Relaxed structures from a DFT study of a single Mo adatom on Mo(110) with Zn in a quarter of its top layer

They can include metastable forms and reference structures, such as a clean host or a free molecule. Learned potentials proposed many of the starting structures, and made any amorphous part.

A clean slab (Mo60Zn4), relaxed in r2SCAN+rVV10 with the first 32 atoms held:
64
Lattice="10.8887 0 0 -3.6296 10.266 0 0 0 22.2" pbc="T T F"
Mo 0 0 2
Mo 2.722 0 2
Mo 5.444 0 2
Mo 8.166 0 2
Mo -0.907 2.567 2
Mo 1.815 2.567 2
Mo 4.537 2.567 2
Mo 7.259 2.567 2
Mo -1.815 5.133 2
Mo 0.907 5.133 2
Mo 3.63 5.133 2
Mo 6.352 5.133 2
Mo -2.722 7.699 2
Mo 0 7.699 2
Mo 2.722 7.699 2
Mo 5.444 7.699 2
Mo 0.907 1.283 4.223
Mo 3.63 1.283 4.223
Mo 6.352 1.283 4.223
Mo 9.074 1.283 4.223
Mo 0 3.85 4.223
Mo 2.722 3.85 4.223
Mo 5.444 3.85 4.223
Mo 8.166 3.85 4.223
Mo -0.907 6.416 4.223
Mo 1.815 6.416 4.223
Mo 4.537 6.416 4.223
Mo 7.259 6.416 4.223
Mo -1.815 8.983 4.223
Mo 0.907 8.983 4.223
Mo 3.63 8.983 4.223
Mo 6.352 8.983 4.223
Mo 1.827 2.584 6.433
Mo 7.272 2.584 6.433
Mo 3.617 5.115 6.433
Mo 9.062 5.115 6.433
Mo 0.012 7.717 6.433
Mo 5.457 7.717 6.433
Mo 1.802 10.248 6.433
Mo 7.247 10.248 6.433
Mo 2.668 0.038 6.48
Mo 8.112 0.038 6.48
Mo -0.853 2.528 6.48
Mo 4.591 2.528 6.48
Mo 0.853 5.171 6.48
Mo 6.297 5.171 6.48
Mo -2.668 7.661 6.48
Mo 2.776 7.661 6.48
Mo 3.63 1.283 8.54
Mo 9.074 1.283 8.54
Mo 0 3.85 8.54
Mo 2.722 3.85 8.524
Mo 5.444 3.85 8.54
Mo 8.166 3.85 8.524
Mo 1.815 6.416 8.54
Mo 7.259 6.416 8.54
Mo -1.815 8.983 8.54
Mo 0.907 8.983 8.524
Mo 3.63 8.983 8.54
Mo 6.352 8.983 8.524
Zn 0.907 1.283 8.75
Zn 6.352 1.283 8.75
Zn -0.907 6.416 8.75
Zn 4.537 6.416 8.75

A clean slab (Mo60Zn4), relaxed in PBEsol with the first 32 atoms held:
64
Lattice="10.8412 0 0 -3.6138 10.2212 0 0 0 22.1032" pbc="T T F"
Mo 0 0 1.991
Mo 2.71 0 1.991
Mo 5.421 0 1.991
Mo 8.131 0 1.991
Mo -0.903 2.555 1.991
Mo 1.807 2.555 1.991
Mo 4.517 2.555 1.991
Mo 7.228 2.555 1.991
Mo -1.807 5.111 1.991
Mo 0.903 5.111 1.991
Mo 3.614 5.111 1.991
Mo 6.324 5.111 1.991
Mo -2.71 7.666 1.991
Mo 0 7.666 1.991
Mo 2.71 7.666 1.991
Mo 5.421 7.666 1.991
Mo 0.903 1.278 4.204
Mo 3.614 1.278 4.204
Mo 6.324 1.278 4.204
Mo 9.034 1.278 4.204
Mo 0 3.833 4.204
Mo 2.71 3.833 4.204
Mo 5.421 3.833 4.204
Mo 8.131 3.833 4.204
Mo -0.903 6.388 4.204
Mo 1.807 6.388 4.204
Mo 4.517 6.388 4.204
Mo 7.228 6.388 4.204
Mo -1.807 8.944 4.204
Mo 0.903 8.944 4.204
Mo 3.614 8.944 4.204
Mo 6.324 8.944 4.204
Mo 2.66 0.035 6.443
Mo 8.081 0.035 6.443
Mo -0.853 2.52 6.443
Mo 4.567 2.52 6.443
Mo 1.818 2.57 6.404
Mo 7.238 2.57 6.404
Mo 0.853 5.146 6.443
Mo 3.603 5.095 6.404
Mo 6.274 5.146 6.443
Mo 9.024 5.095 6.404
Mo -2.66 7.63 6.443
Mo 2.76 7.63 6.443
Mo 0.011 7.681 6.404
Mo 5.431 7.681 6.404
Mo 1.796 10.206 6.404
Mo 7.217 10.206 6.404
Mo 3.614 1.278 8.494
Mo 9.034 1.278 8.494
Mo 0 3.833 8.494
Mo 2.71 3.833 8.481
Mo 5.421 3.833 8.494
Mo 8.131 3.833 8.481
Mo 1.807 6.388 8.494
Mo 7.228 6.388 8.494
Mo -1.807 8.944 8.494
Mo 0.903 8.944 8.481
Mo 3.614 8.944 8.494
Mo 6.324 8.944 8.481
Zn 0.903 1.278 8.729
Zn 6.324 1.278 8.729
Zn -0.903 6.388 8.729
Zn 4.517 6.388 8.729

A clean slab (Mo60Zn4), relaxed in RPBE with the first 32 atoms held:
64
Lattice="10.9981 0 0 -3.666 10.3691 0 0 0 22.4231" pbc="T T F"
Mo 0 0 2.02
Mo 2.749 0 2.02
Mo 5.499 0 2.02
Mo 8.249 0 2.02
Mo -0.916 2.592 2.02
Mo 1.833 2.592 2.02
Mo 4.583 2.592 2.02
Mo 7.332 2.592 2.02
Mo -1.833 5.185 2.02
Mo 0.916 5.185 2.02
Mo 3.666 5.185 2.02
Mo 6.416 5.185 2.02
Mo -2.749 7.777 2.02
Mo 0 7.777 2.02
Mo 2.75 7.777 2.02
Mo 5.499 7.777 2.02
Mo 0.916 1.296 4.265
Mo 3.666 1.296 4.265
Mo 6.416 1.296 4.265
Mo 9.165 1.296 4.265
Mo 0 3.888 4.265
Mo 2.749 3.888 4.265
Mo 5.499 3.888 4.265
Mo 8.249 3.888 4.265
Mo -0.916 6.481 4.265
Mo 1.833 6.481 4.265
Mo 4.582 6.481 4.265
Mo 7.332 6.481 4.265
Mo -1.833 9.073 4.265
Mo 0.916 9.073 4.265
Mo 3.666 9.073 4.265
Mo 6.416 9.073 4.265
Mo 2.696 0.038 6.541
Mo 8.195 0.038 6.541
Mo -0.863 2.554 6.541
Mo 1.844 2.608 6.499
Mo 4.636 2.554 6.541
Mo 7.344 2.608 6.499
Mo 0.863 5.223 6.541
Mo 3.655 5.168 6.499
Mo 6.362 5.223 6.541
Mo 9.154 5.168 6.499
Mo -2.696 7.739 6.541
Mo 2.803 7.739 6.541
Mo 0.011 7.793 6.499
Mo 5.511 7.793 6.499
Mo 1.822 10.353 6.499
Mo 7.321 10.353 6.499
Mo 3.666 1.296 8.614
Mo 9.165 1.296 8.614
Mo 0 3.888 8.614
Mo 2.749 3.888 8.602
Mo 5.499 3.888 8.614
Mo 8.249 3.888 8.602
Mo 1.833 6.481 8.614
Mo 7.332 6.481 8.614
Mo -1.833 9.073 8.614
Mo 0.916 9.073 8.602
Mo 3.666 9.073 8.614
Mo 6.416 9.073 8.602
Zn 0.916 1.296 8.914
Zn 6.416 1.296 8.914
Zn -0.916 6.481 8.914
Zn 4.582 6.481 8.914
